Relaxed point defects in LaSrInS4 (Pnma)

Each is one defect in a periodic cell, named by the atoms that it adds and removes. Nearby atoms may have rearranged, and its site needn't be the most stable one. Unless it was free, the lattice is the bulk crystal's, which may come from another functional.

One interstitial Sr atom (In12La12S48Sr13, charge +2), loosely relaxed in r2SCAN+rVV10:
85
Lattice="11.6107 0 0 0 11.9968 0 0 0 14.545" pbc="T T T"
S 1.652 2.99 0.267
S 1.814 6.603 0.349
S 1.75 11.36 0.341
S 4.945 2.991 1.434
Sr 7.105 9.003 1.434
S 4.964 11.015 1.443
Sr 7.109 1.002 1.513
Sr 7.114 4.988 1.515
S 4.99 6.979 1.456
In 10.949 2.982 1.604
In 10.847 11.198 1.695
In 10.885 6.737 1.798
La 3.136 1.018 2.386
La 3.166 4.967 2.4
La 3.315 8.986 2.437
S 0.305 8.97 2.538
S 8.71 3.001 2.916
S 8.665 7.01 2.96
S 8.665 10.981 2.958
S 0.169 1.056 3.082
S 0.212 4.87 3.107
S 5.951 0.987 4.317
S 5.946 5.004 4.316
S 5.889 8.995 4.301
S 2.892 6.987 4.542
S 2.892 10.999 4.535
S 2.904 2.989 4.574
La 8.836 1.023 5.064
La 8.826 4.965 5.077
La 8.703 8.995 5.126
Sr 1.092 8.993 5.565
In 5.187 2.994 5.699
In 5.171 6.98 5.724
In 5.171 11.012 5.721
Sr 1.209 0.998 5.841
Sr 1.224 4.986 5.861
S 10.661 7.012 5.862
S 10.657 10.965 5.867
S 10.664 2.995 6.036
S 7.378 3.005 7.086
S 7.411 6.999 7.09
S 7.411 11 7.092
S 4.263 1.007 7.528
S 4.262 4.992 7.53
S 4.282 8.997 7.536
S 0.944 9.001 8.504
S 0.969 0.944 8.701
S 0.965 5.066 8.714
Sr 10.277 6.884 8.701
Sr 10.274 11.125 8.701
In 6.497 1.05 8.899
Sr 10.466 3.006 8.897
In 6.499 4.953 8.908
In 6.532 8.999 8.882
La 3.026 6.922 9.377
La 3.029 11.078 9.373
La 2.796 3.003 9.528
S 8.837 9 10.098
S 8.717 1.054 10.154
S 8.72 4.964 10.165
S 5.646 3.001 10.31
S 5.777 6.997 10.318
S 5.775 11.005 10.315
In 0.446 9.01 10.867
S 2.858 8.996 11.547
S 2.914 0.987 11.634
S 2.919 5.014 11.633
S 11.453 3.015 11.707
S 11.262 6.914 11.716
S 11.253 11.104 11.703
La 8.508 3 12.327
La 8.379 7.055 12.316
La 8.36 10.964 12.296
In 0.783 1.085 13.102
Sr 4.491 3.004 13.118
In 0.795 4.923 13.118
Sr 4.434 6.953 13.148
S 6.453 8.995 13.094
Sr 4.427 11.036 13.137
S 6.656 1.024 13.218
S 6.674 4.984 13.22
Sr 0.624 8.962 13.94
S 9.499 9.106 14.323
S 10.04 1.023 14.421
S 10.066 5.05 14.45

One interstitial Sr atom (In12La12S48Sr13, charge +1, atomic moments summing to 0.6 μB), loosely relaxed in r2SCAN+rVV10:
85
Lattice="11.6107 0 0 0 11.9968 0 0 0 14.545" pbc="T T T"
S 1.661 2.983 0.284
S 1.793 11.348 0.334
S 1.857 6.614 0.354
S 4.956 2.988 1.431
Sr 7.107 8.998 1.434
S 4.976 11.008 1.443
Sr 7.117 0.997 1.505
Sr 7.123 4.987 1.51
S 4.999 6.977 1.456
In 10.937 2.976 1.603
In 10.836 11.186 1.683
In 10.888 6.741 1.77
La 3.141 1.01 2.376
La 3.167 4.965 2.39
La 3.308 8.982 2.43
S 0.311 8.979 2.559
S 8.699 2.994 2.932
S 8.667 7.009 2.968
S 8.656 10.978 2.97
S 0.176 1.048 3.069
S 0.212 4.869 3.095
S 5.95 0.987 4.315
S 5.947 5 4.314
S 5.895 8.993 4.304
S 2.893 6.983 4.54
S 2.894 10.996 4.531
S 2.907 2.985 4.567
La 8.832 1.016 5.067
La 8.83 4.962 5.072
La 8.711 8.99 5.126
Sr 1.098 8.992 5.569
In 5.187 2.993 5.697
In 5.173 6.979 5.727
In 5.173 11.009 5.726
Sr 1.211 0.995 5.832
Sr 1.227 4.981 5.853
S 10.67 7.004 5.866
S 10.664 10.967 5.87
S 10.665 2.989 6.041
S 7.379 3.004 7.081
S 7.427 6.983 7.072
S 7.424 11.015 7.078
S 4.259 1.004 7.529
S 4.256 4.99 7.531
S 4.269 9 7.536
S 0.953 9.007 8.507
S 0.968 0.957 8.69
S 0.965 5.064 8.706
Sr 10.286 6.89 8.706
Sr 10.283 11.128 8.704
In 6.493 1.048 8.896
Sr 10.47 3.01 8.905
In 6.497 4.955 8.903
In 6.525 8.999 8.885
La 3.018 6.93 9.393
La 3.016 11.081 9.384
La 2.804 3.008 9.533
S 8.714 1.061 10.146
S 8.845 9.004 10.098
S 8.721 4.969 10.16
S 5.648 3.003 10.303
S 5.766 6.989 10.317
S 5.761 11.011 10.318
In 0.378 9.013 10.87
S 2.929 0.995 11.625
S 2.931 5.018 11.625
S 2.823 9.003 11.553
S 11.438 3.007 11.714
S 11.273 6.887 11.743
S 11.262 11.142 11.713
La 8.522 3.008 12.342
La 8.386 7.049 12.316
La 8.359 10.981 12.286
In 0.782 1.086 13.112
Sr 4.49 3.01 13.115
In 0.79 4.915 13.13
Sr 4.431 6.963 13.145
S 6.461 8.996 13.087
Sr 4.423 11.036 13.137
S 6.651 1.03 13.21
S 6.668 4.99 13.213
Sr 0.63 8.958 13.946
S 9.497 9.142 14.314
S 9.999 1.034 14.446
S 10.006 5.005 14.467

One interstitial La atom (In12La13S48Sr12, charge +3), loosely relaxed in r2SCAN+rVV10:
85
Lattice="11.6107 0 0 0 11.9968 0 0 0 14.545" pbc="T T T"
S 1.668 2.994 0.26
S 1.835 6.663 0.329
S 1.788 11.304 0.33
S 4.996 6.982 1.45
Sr 7.107 8.999 1.43
S 4.981 11.006 1.442
Sr 7.108 1.009 1.508
S 4.95 3.001 1.451
Sr 7.114 4.986 1.508
In 10.959 2.992 1.605
In 10.831 6.702 1.838
In 10.829 11.269 1.78
La 3.17 1.01 2.394
La 3.185 4.984 2.42
S 0.296 8.977 2.431
La 3.334 8.985 2.438
S 8.723 3.001 2.917
S 8.635 7.012 2.974
S 8.646 10.982 2.964
S 0.227 1.095 3.092
S 0.247 4.871 3.101
S 5.948 0.989 4.311
S 5.945 5.003 4.311
S 5.896 8.996 4.299
S 2.886 6.994 4.534
S 2.885 10.997 4.522
S 2.908 2.991 4.566
La 8.826 1.029 5.081
La 8.816 4.962 5.09
La 8.695 8.997 5.147
Sr 1.084 8.995 5.537
In 5.184 2.996 5.694
In 5.165 6.98 5.715
In 5.162 11.012 5.712
S 10.662 7.012 5.833
S 10.66 10.972 5.838
Sr 1.224 1 5.864
Sr 1.231 4.988 5.871
S 10.665 2.997 6.034
S 7.368 3.001 7.085
S 7.407 7 7.098
S 7.406 11.002 7.097
S 4.256 0.998 7.535
S 4.257 4.999 7.537
S 4.28 8.996 7.529
S 0.942 8.999 8.462
S 0.961 0.931 8.726
S 0.961 5.074 8.729
Sr 10.268 6.876 8.664
Sr 10.268 11.125 8.667
In 6.492 1.048 8.905
Sr 10.469 3.003 8.897
In 6.492 4.95 8.909
In 6.531 8.999 8.874
La 3.016 6.935 9.385
La 3.015 11.062 9.382
La 2.793 3.002 9.53
S 8.861 8.998 10.091
S 8.723 1.039 10.151
S 8.723 4.967 10.156
S 5.646 2.999 10.318
S 5.772 7.002 10.318
S 5.768 10.996 10.317
In 0.403 9.004 10.793
S 2.919 0.985 11.642
S 2.923 5.011 11.64
S 2.805 8.995 11.608
S 11.425 3.01 11.713
S 11.261 6.946 11.776
S 11.258 11.059 11.776
La 8.49 2.998 12.3
La 8.353 7.039 12.282
La 8.345 10.964 12.273
In 0.8 1.107 13.101
Sr 4.499 3 13.129
In 0.809 4.897 13.113
Sr 4.454 6.949 13.139
S 6.466 8.996 13.097
Sr 4.448 11.04 13.135
S 6.674 1.022 13.211
S 6.684 4.976 13.212
La 0.578 8.969 13.951
S 9.511 9.043 14.289
S 10.079 0.993 14.442
S 10.094 5.051 14.459

One interstitial La atom (In12La13S48Sr12, charge +2, atomic moments summing to 0.6 μB), loosely relaxed in r2SCAN+rVV10:
85
Lattice="11.6107 0 0 0 11.9968 0 0 0 14.545" pbc="T T T"
S 1.675 2.997 0.27
S 1.867 6.669 0.322
S 1.851 11.314 0.319
S 4.965 2.995 1.432
S 5.006 6.973 1.45
Sr 7.102 8.997 1.438
S 4.995 11.013 1.447
Sr 7.126 1.007 1.508
Sr 7.129 4.983 1.509
In 10.943 2.989 1.603
In 10.826 11.261 1.741
In 10.835 6.708 1.803
La 3.171 1.015 2.389
La 3.184 4.97 2.396
La 3.326 8.987 2.414
S 0.297 8.978 2.462
S 8.713 2.999 2.941
S 8.643 7.011 2.981
S 8.649 10.978 2.974
S 0.228 1.089 3.075
S 0.246 4.874 3.086
S 5.942 0.987 4.315
S 5.943 5.005 4.315
S 5.889 8.995 4.306
S 2.887 6.992 4.528
S 2.884 10.993 4.522
S 2.905 2.993 4.569
La 8.818 1.026 5.081
La 8.81 4.96 5.09
La 8.692 8.995 5.141
Sr 1.081 8.994 5.538
In 5.181 2.996 5.696
In 5.161 6.981 5.723
In 5.159 11.01 5.721
Sr 1.221 0.999 5.849
S 10.661 7.008 5.84
S 10.659 10.974 5.848
Sr 1.228 4.988 5.858
S 10.664 2.994 6.038
S 7.37 3 7.081
S 7.415 6.992 7.085
S 7.413 11.01 7.087
S 4.255 1.001 7.533
S 4.254 4.994 7.536
S 4.28 8.999 7.54
S 0.962 9.004 8.483
S 0.964 0.938 8.713
S 0.964 5.072 8.719
Sr 10.274 6.876 8.671
Sr 10.275 11.13 8.675
In 6.491 1.044 8.898
Sr 10.474 3.003 8.901
In 6.491 4.954 8.903
In 6.533 8.999 8.875
La 3.02 6.928 9.392
La 3.022 11.078 9.391
La 2.806 3.003 9.534
S 8.72 1.044 10.145
S 8.723 4.963 10.147
S 8.868 9.001 10.088
S 5.656 3 10.307
S 5.774 7 10.317
S 5.775 10.997 10.319
In 0.344 9.002 10.814
S 2.934 0.989 11.624
S 2.934 5.015 11.627
S 2.782 8.999 11.588
S 11.426 3.007 11.707
S 11.276 6.906 11.809
S 11.278 11.095 11.806
La 8.506 3 12.321
La 8.357 7.031 12.283
La 8.356 10.974 12.28
In 0.795 1.11 13.108
Sr 4.495 3.001 13.117
In 0.801 4.893 13.114
Sr 4.442 6.965 13.138
S 6.469 8.999 13.088
Sr 4.438 11.034 13.136
S 6.663 1.022 13.212
S 6.67 4.979 13.214
La 0.578 8.985 13.973
S 9.487 9.021 14.291
S 10.015 1.03 14.459
S 10.036 5.006 14.481

One interstitial In atom (In13La12S48Sr12, charge +3), loosely relaxed in r2SCAN+rVV10:
85
Lattice="11.6107 0 0 0 11.9968 0 0 0 14.545" pbc="T T T"
S 1.532 2.987 0.191
S 1.531 6.975 0.179
S 1.553 10.967 0.175
Sr 7.048 1.05 1.395
S 4.806 2.938 1.375
S 4.801 6.999 1.363
Sr 7.063 8.893 1.375
S 4.869 10.971 1.386
Sr 6.915 4.971 1.542
In 10.915 6.934 1.535
In 10.9 10.965 1.528
In 10.927 3.008 1.555
La 2.791 1.051 2.05
La 2.793 8.901 2.046
La 2.963 4.968 2.19
S 8.683 3.008 2.748
S 8.681 6.935 2.748
S 8.615 10.972 2.717
S 0.03 0.974 2.972
S 0.113 4.979 2.98
S 0.03 8.959 2.964
In 5.187 10.943 3.935
S 2.756 10.974 4.174
S 6.135 1.107 4.319
S 2.874 2.962 4.323
S 2.9 6.997 4.343
S 6.162 8.792 4.265
S 6.03 4.92 4.389
La 9.024 0.956 4.864
La 8.958 4.985 4.894
La 9.025 8.98 4.866
In 5.085 6.893 5.695
Sr 1.296 1.004 5.787
In 5.023 3.013 5.751
Sr 1.304 4.975 5.782
Sr 1.314 8.954 5.77
S 10.816 10.966 5.809
S 10.707 2.996 5.869
S 10.736 6.963 5.87
S 7.782 10.981 6.813
S 7.358 6.972 7.118
S 7.288 2.882 7.217
In 5.393 11.151 7.185
S 3.945 1.113 7.389
S 4.142 5.021 7.44
S 4.228 8.946 7.474
S 0.849 5.002 8.639
S 0.867 8.981 8.614
S 0.798 1.008 8.651
Sr 10.29 3.022 8.711
Sr 10.293 6.98 8.716
Sr 10.278 10.982 8.661
In 6.465 4.989 8.781
In 6.536 8.671 8.989
In 6.668 1.36 9.249
La 2.59 3.005 9.614
La 2.637 6.976 9.605
La 2.516 11.016 9.624
S 5.614 11.086 9.837
S 8.678 4.978 10.151
S 8.724 9.002 10.153
S 8.869 1.002 10.26
S 5.471 3.165 10.306
S 5.545 6.863 10.294
S 11.504 3.007 11.5
S 11.479 7.016 11.503
S 11.514 10.985 11.483
S 2.92 0.996 11.743
S 2.94 9.008 11.713
S 2.889 5.003 11.752
La 8.588 6.968 12.303
La 8.649 3.04 12.378
La 8.69 10.981 12.386
In 0.631 1.007 12.901
In 0.624 5.012 12.905
In 0.649 8.991 12.911
Sr 4.626 11.004 12.973
S 6.737 0.987 13.071
Sr 4.564 3.017 13.078
Sr 4.57 6.984 13.059
S 6.717 9.023 13.064
S 6.749 4.996 13.228
S 10.027 0.983 14.281
S 10.043 5.004 14.27
S 10.013 8.992 14.276

One interstitial In atom (In13La12S48Sr12, charge +1), relaxed in r2SCAN+rVV10:
85
Lattice="11.6107 0 0 0 11.9968 0 0 0 14.545" pbc="T T T"
S 1.537 3.005 0.178
S 1.542 6.99 0.18
S 1.559 10.995 0.17
S 4.836 2.993 1.329
S 4.839 7.007 1.338
Sr 7.072 1.056 1.408
Sr 7.071 8.946 1.408
Sr 6.964 5.001 1.547
S 4.886 10.998 1.453
In 10.927 3.041 1.552
In 10.927 6.958 1.553
In 10.925 10.999 1.581
La 2.855 1.065 2.054
La 2.856 8.933 2.056
La 2.991 4.999 2.184
S 8.706 3.034 2.774
S 8.705 6.973 2.78
S 8.646 10.999 2.77
S 0.058 1.028 2.96
S 0.145 5 2.975
S 0.057 8.971 2.96
S 2.619 10.998 4.059
S 6.152 1.23 4.197
S 6.155 8.774 4.203
S 2.902 2.992 4.308
S 2.906 7.011 4.312
In 5.099 11.001 4.305
S 6.023 5.003 4.378
La 8.982 0.98 4.943
La 8.953 4.999 4.941
La 8.977 9.026 4.951
In 5.096 3.049 5.719
In 5.096 6.955 5.727
Sr 1.352 1.031 5.788
Sr 1.339 5.001 5.774
Sr 1.351 8.967 5.793
S 10.863 10.995 5.794
S 10.767 3.01 5.867
S 10.761 6.99 5.868
In 5.152 10.995 7.007
S 7.777 11.071 7.009
S 7.451 3.03 7.123
S 7.438 7.015 7.138
S 4.123 1.408 7.548
S 4.207 5.001 7.462
S 4.104 8.589 7.561
S 0.865 1.007 8.643
S 0.889 4.997 8.632
Sr 10.325 3.005 8.717
Sr 10.32 6.991 8.717
S 0.853 8.986 8.651
Sr 10.297 11 8.653
In 6.497 4.989 8.807
In 6.6 1.242 8.915
In 6.556 8.728 8.969
La 2.697 3.02 9.585
La 2.686 6.972 9.591
La 2.503 10.988 9.688
S 5.506 10.991 9.761
S 8.739 4.999 10.148
S 8.771 0.982 10.18
S 8.758 9.017 10.172
S 5.666 3.084 10.312
S 5.647 6.873 10.331
S 11.479 2.992 11.522
S 11.481 7.008 11.516
S 11.532 10.995 11.497
S 2.929 1.004 11.751
S 2.911 4.995 11.757
S 2.931 8.988 11.755
La 8.583 3.016 12.29
La 8.585 6.981 12.292
La 8.689 11 12.357
In 0.637 1.015 12.936
In 0.627 5.001 12.908
In 0.639 8.981 12.938
Sr 4.603 3.012 13.041
Sr 4.596 10.997 13.047
S 6.724 0.95 13.087
Sr 4.595 6.98 13.055
S 6.723 9.045 13.085
S 6.763 4.998 13.232
S 10.005 0.991 14.278
S 10.037 5.003 14.278
S 10.006 9.013 14.281

One interstitial In atom (In13La12S48Sr12, charge +2, atomic moments summing to 0.6 μB), relaxed in r2SCAN+rVV10:
85
Lattice="11.6107 0 0 0 11.9968 0 0 0 14.545" pbc="T T T"
S 1.539 3.003 0.186
S 1.544 6.994 0.189
S 1.571 10.995 0.178
S 4.827 2.979 1.345
Sr 7.082 1.072 1.396
S 4.829 7.026 1.355
Sr 7.08 8.933 1.401
Sr 6.95 5.003 1.544
S 4.892 11 1.457
In 10.932 3.04 1.554
In 10.93 6.959 1.558
In 10.919 10.999 1.564
La 2.828 1.074 2.064
La 2.829 8.929 2.069
La 2.993 5.001 2.194
S 8.703 3.043 2.771
S 8.702 6.967 2.779
S 8.635 11 2.751
S 0.05 1.018 2.974
S 0.144 5 2.977
S 0.05 8.984 2.974
S 2.699 11.002 4.142
In 5.171 11.005 4.115
S 6.162 1.22 4.228
S 6.165 8.791 4.245
S 2.899 2.99 4.319
S 2.901 7.016 4.324
S 6.018 5.005 4.377
La 9.013 0.985 4.908
La 8.95 5.001 4.941
La 9.007 9.026 4.919
In 5.081 3.059 5.724
In 5.08 6.945 5.733
Sr 1.339 1.035 5.794
Sr 1.326 5.003 5.779
Sr 1.337 8.969 5.798
S 10.852 11 5.812
S 10.755 3.016 5.871
S 10.749 6.988 5.874
S 7.772 11.05 6.916
In 5.258 10.987 7.003
S 7.409 3.015 7.135
S 7.394 7.026 7.147
S 4.142 1.273 7.489
S 4.182 4.998 7.461
S 4.118 8.723 7.5
S 0.86 1.007 8.645
S 0.884 4.996 8.641
Sr 10.32 3.01 8.72
Sr 10.314 6.983 8.721
S 0.847 8.984 8.652
Sr 10.29 10.996 8.664
In 6.494 4.992 8.802
In 6.592 1.277 8.971
In 6.557 8.697 9.023
La 2.679 3.01 9.585
La 2.668 6.978 9.592
La 2.507 10.989 9.674
S 5.544 10.99 9.759
S 8.771 0.987 10.181
S 8.72 4.999 10.156
S 8.761 9.005 10.181
S 5.611 3.106 10.306
S 5.59 6.858 10.322
S 11.482 2.989 11.518
S 11.493 7.007 11.513
S 11.531 10.995 11.501
S 2.935 0.999 11.744
S 2.904 4.993 11.749
S 2.939 8.992 11.746
La 8.597 3.019 12.309
La 8.61 6.977 12.319
La 8.691 10.996 12.366
In 0.644 1.014 12.932
In 0.629 4.998 12.906
In 0.648 8.982 12.934
Sr 4.607 10.995 13.032
S 6.726 0.955 13.08
Sr 4.594 3.013 13.051
Sr 4.584 6.976 13.065
S 6.726 9.033 13.082
S 6.764 4.999 13.228
S 10.014 0.986 14.286
S 10.045 5.002 14.28
S 10.019 9.017 14.29

S in place of one Sr atom (In12La12S49Sr11, charge +2), loosely relaxed in r2SCAN+rVV10:
84
Lattice="11.6107 0 0 0 11.9968 0 0 0 14.545" pbc="T T T"
S 1.534 2.955 0.346
S 1.538 6.993 0.272
S 1.532 11.028 0.345
Sr 7.048 1 1.449
S 4.873 3.01 1.362
S 4.829 6.998 1.395
S 4.872 10.989 1.36
In 10.82 3.154 1.481
Sr 6.993 4.997 1.477
Sr 6.993 9 1.476
In 10.817 10.836 1.478
In 10.925 6.998 1.612
La 3.004 4.971 2.286
La 3.006 9.023 2.289
La 3.136 1.001 2.379
S 8.625 6.998 2.84
S 8.667 2.98 2.882
S 8.667 11.019 2.885
S 0.196 0.998 3.109
S 0.047 4.99 3.055
S 0.047 9.005 3.056
S 5.808 1 4.237
S 5.951 4.971 4.305
S 5.946 9.021 4.3
S 2.811 2.972 4.465
S 2.877 6.998 4.457
S 2.812 11.027 4.465
La 8.848 5.03 4.944
La 8.845 8.967 4.943
La 8.496 1.001 5.104
S 0.458 1.001 5.164
In 5.072 3.017 5.707
In 5.156 6.997 5.666
In 5.074 10.979 5.706
S 10.83 2.629 5.834
Sr 1.299 4.97 5.816
Sr 1.3 9.026 5.816
S 10.836 11.373 5.836
S 10.703 6.999 5.894
S 7.632 3.105 6.973
S 7.407 7 7.016
S 7.634 10.891 6.966
S 4.491 0.995 7.489
S 4.269 4.963 7.484
S 4.267 9.029 7.488
S 1.087 1 8.454
S 0.96 4.99 8.656
S 0.957 9.007 8.656
Sr 10.493 2.952 8.8
In 6.538 5.02 8.812
Sr 10.413 6.997 8.762
In 6.537 8.971 8.813
Sr 10.492 11.043 8.799
In 6.522 1 8.983
La 2.835 2.97 9.478
La 2.833 11.026 9.477
La 2.795 6.999 9.562
S 8.781 0.999 10.095
S 8.778 4.984 10.082
S 8.779 9.008 10.082
S 5.701 6.997 10.23
S 5.738 3.042 10.259
S 5.74 10.953 10.258
S 11.443 7 11.579
S 2.914 0.998 11.702
S 11.438 2.972 11.653
S 2.901 4.98 11.715
S 2.902 9.013 11.714
S 11.436 11.025 11.651
La 8.535 3.027 12.245
La 8.533 6.997 12.234
La 8.536 10.966 12.242
Sr 4.569 2.993 13.046
In 0.647 5.016 12.96
In 0.649 8.984 12.962
Sr 4.569 11 13.044
In 0.688 0.998 13.054
S 6.754 0.997 13.142
Sr 4.551 6.997 13.065
S 6.719 5.008 13.158
S 6.719 8.986 13.157
S 9.987 5.025 14.339
S 9.984 8.969 14.337
S 10.061 0.998 14.543

S in place of one Sr atom (In12La12S49Sr11, charge -2), loosely relaxed in r2SCAN+rVV10:
84
Lattice="11.6107 0 0 0 11.9968 0 0 0 14.545" pbc="T T T"
S 1.577 2.993 0.187
S 1.593 6.986 0.195
S 1.574 11.011 0.201
S 4.851 2.991 1.39
S 4.853 6.996 1.371
S 4.844 11.032 1.368
Sr 7.007 1 1.488
Sr 7.009 4.998 1.495
Sr 7.01 8.997 1.469
In 10.941 2.96 1.561
In 10.964 7.007 1.557
In 10.952 11.007 1.587
La 3.045 4.984 2.343
La 3.065 9.023 2.343
La 2.972 1.019 2.42
S 8.67 3.012 2.781
S 8.695 6.99 2.771
S 8.662 10.969 2.766
S 0.144 4.989 2.93
S 0.177 8.998 2.941
S 0.07 0.994 3.003
S 6.023 1.016 4.324
S 5.922 5.033 4.299
S 5.854 8.997 4.253
S 2.893 11.028 4.449
S 2.887 2.99 4.476
S 2.805 7.021 4.496
La 8.976 0.981 4.924
La 8.838 4.975 5.004
La 8.715 8.935 5.015
In 5.141 2.999 5.683
In 5.08 7.019 5.701
In 5.11 11.039 5.69
Sr 1.198 4.905 5.78
Sr 1.171 9.179 5.839
S 10.439 10.848 5.824
S 10.644 3.012 5.875
S 10.663 6.984 5.87
S 1.528 0.16 7.027
S 7.358 7.009 7.035
S 7.313 10.922 7.047
S 7.405 3.139 7.055
S 4.2 5.032 7.537
S 4.186 8.974 7.503
S 4.419 1.097 7.596
Sr 10.321 3.066 8.696
S 0.939 4.988 8.655
Sr 10.387 7.003 8.742
S 0.911 8.931 8.709
Sr 10.453 10.989 8.685
S 0.894 1.076 8.788
In 6.493 5.015 8.826
In 6.482 9.033 8.826
In 6.537 1.035 8.906
La 2.828 11.038 9.381
La 2.887 3.061 9.498
La 2.778 7.017 9.517
S 8.791 0.993 10.075
S 8.75 5.033 10.125
S 8.759 9.019 10.095
S 5.699 7.02 10.238
S 5.751 3.061 10.333
S 5.697 11.002 10.276
S 11.478 2.967 11.516
S 11.473 6.98 11.57
S 11.456 10.989 11.56
S 2.939 1.025 11.661
S 2.937 4.996 11.695
S 2.928 9.008 11.679
La 8.568 3.016 12.268
La 8.591 7.014 12.288
La 8.58 11.003 12.265
In 0.682 0.985 12.954
In 0.662 4.974 12.96
Sr 4.565 7.014 13.04
In 0.679 8.991 12.957
Sr 4.537 11.015 13.04
Sr 4.555 2.999 13.082
S 6.73 1.006 13.159
S 6.73 5.022 13.184
S 6.727 9.012 13.159
S 9.999 1.019 14.263
S 10.005 4.973 14.266
S 10.014 8.981 14.288

S in place of one Sr atom (In12La12S49Sr11, charge +1, atomic moments summing to 0.6 μB), loosely relaxed in r2SCAN+rVV10:
84
Lattice="11.6107 0 0 0 11.9968 0 0 0 14.545" pbc="T T T"
S 1.558 6.993 0.233
S 1.548 2.932 0.34
S 1.544 11.053 0.339
S 4.908 3.013 1.354
S 4.862 6.999 1.395
S 4.907 10.985 1.353
Sr 7.077 1 1.454
In 10.833 3.147 1.455
Sr 7.033 4.997 1.487
Sr 7.033 8.999 1.488
In 10.832 10.848 1.458
In 10.964 6.996 1.621
La 3.043 4.967 2.307
La 3.044 9.03 2.309
La 3.211 1 2.444
S 8.679 6.998 2.835
S 8.707 2.964 2.877
S 8.706 11.034 2.88
S 0.265 1.003 2.992
S 0.102 4.981 3.023
S 0.102 9.011 3.021
S 5.868 1 4.252
S 5.969 4.994 4.305
S 5.966 9.002 4.305
S 2.877 3.005 4.468
S 2.88 6.999 4.459
S 2.875 10.993 4.469
S 0.131 1.002 5.03
La 8.838 5.024 4.975
La 8.838 8.97 4.977
La 8.578 0.997 5.138
In 5.104 3.015 5.718
In 5.153 6.998 5.683
In 5.102 10.983 5.718
Sr 1.294 4.953 5.817
Sr 1.291 9.042 5.817
S 10.695 2.883 5.866
S 10.707 6.995 5.887
S 10.691 11.103 5.875
S 7.48 3.065 7.003
S 7.413 7.001 7.047
S 7.472 10.935 7.004
S 4.406 0.999 7.51
S 4.247 5.003 7.507
S 4.244 8.988 7.506
S 1.045 0.997 8.472
S 0.957 4.999 8.668
S 0.955 8.998 8.668
Sr 10.498 2.958 8.814
In 6.512 5.013 8.837
Sr 10.403 6.998 8.752
In 6.51 8.981 8.836
Sr 10.496 11.035 8.816
In 6.501 0.998 8.927
La 2.816 2.958 9.468
La 2.805 7.001 9.543
La 2.822 11.033 9.465
S 8.767 0.999 10.085
S 8.773 4.979 10.084
S 8.77 9.014 10.084
S 5.716 3.029 10.264
S 5.711 6.998 10.26
S 5.719 10.965 10.266
S 11.454 2.984 11.65
S 11.434 6.999 11.571
S 11.452 11.017 11.649
S 2.923 0.996 11.7
S 2.913 4.984 11.707
S 2.914 9.01 11.709
La 8.53 6.997 12.227
La 8.548 3.007 12.253
La 8.546 10.988 12.251
In 0.703 1.001 13.046
Sr 4.569 2.993 13.043
In 0.664 5.028 12.955
In 0.663 8.974 12.955
Sr 4.571 11.001 13.044
S 6.74 0.999 13.145
Sr 4.557 6.997 13.069
S 6.729 4.999 13.165
S 6.729 8.993 13.166
S 9.994 5.023 14.326
S 9.995 8.976 14.325
S 10.023 1 14.448

S in place of one Sr atom (In12La12S49Sr11, charge -1, atomic moments summing to 0.7 μB), loosely relaxed in r2SCAN+rVV10:
84
Lattice="11.6107 0 0 0 11.9968 0 0 0 14.545" pbc="T T T"
S 1.573 2.994 0.173
S 1.586 7.01 0.204
S 1.574 11.008 0.203
S 4.855 2.996 1.382
S 4.86 7.011 1.375
S 4.844 11.03 1.374
Sr 7.008 1.01 1.506
Sr 7.014 5.01 1.491
Sr 7.015 9.017 1.487
In 10.946 2.977 1.576
In 10.969 7.02 1.575
In 10.958 11.026 1.592
La 3.05 4.991 2.319
La 3.04 9.022 2.299
La 2.974 1.026 2.399
S 8.673 3.032 2.801
S 8.7 7.01 2.791
S 8.682 10.995 2.807
S 0.154 5.004 2.937
S 0.084 1.012 3.01
S 0.152 9.02 2.978
S 6.031 1.008 4.34
S 5.944 5.028 4.298
S 5.963 8.985 4.291
S 2.925 11.019 4.429
S 2.877 2.996 4.457
S 2.846 7.024 4.471
La 8.997 1.03 4.949
La 8.835 5.022 5.01
La 8.853 9.002 4.996
In 5.116 3.004 5.654
In 5.114 7.01 5.693
In 5.157 10.998 5.659
Sr 1.216 4.924 5.78
Sr 1.254 9.139 5.838
S 10.63 3.069 5.894
S 10.696 7.019 5.881
S 10.624 10.976 5.916
S 1.658 0.255 6.85
S 7.384 7.014 7.047
S 7.345 3.043 7.075
S 7.371 10.971 7.077
S 4.191 5.025 7.516
S 4.194 8.996 7.483
S 4.257 1.043 7.556
S 0.884 1.005 8.635
Sr 10.295 3.05 8.707
S 0.918 4.983 8.655
Sr 10.363 6.986 8.748
S 0.891 8.965 8.695
In 6.464 4.999 8.837
In 6.472 9.003 8.834
Sr 10.316 10.936 8.751
In 6.507 1.003 8.875
La 2.806 10.979 9.418
La 2.834 3.05 9.511
La 2.754 7.001 9.522
S 8.759 0.996 10.109
S 8.718 5.011 10.131
S 8.719 8.973 10.141
S 5.653 7.003 10.233
S 5.681 3.013 10.279
S 5.671 10.991 10.253
S 11.483 2.959 11.494
S 2.913 1.003 11.635
S 11.469 6.981 11.568
S 11.452 10.996 11.555
S 2.928 4.992 11.694
S 2.925 8.998 11.679
La 8.578 2.999 12.293
La 8.585 6.992 12.312
La 8.577 10.996 12.307
In 0.656 4.969 12.95
In 0.67 0.992 12.958
Sr 4.562 7.003 13.046
In 0.671 8.995 12.957
Sr 4.537 11.008 13.043
Sr 4.544 2.981 13.069
S 6.723 0.998 13.171
S 6.719 4.995 13.174
S 6.722 8.999 13.17
S 9.997 1.018 14.272
S 10.01 4.968 14.272
S 10.016 9 14.304
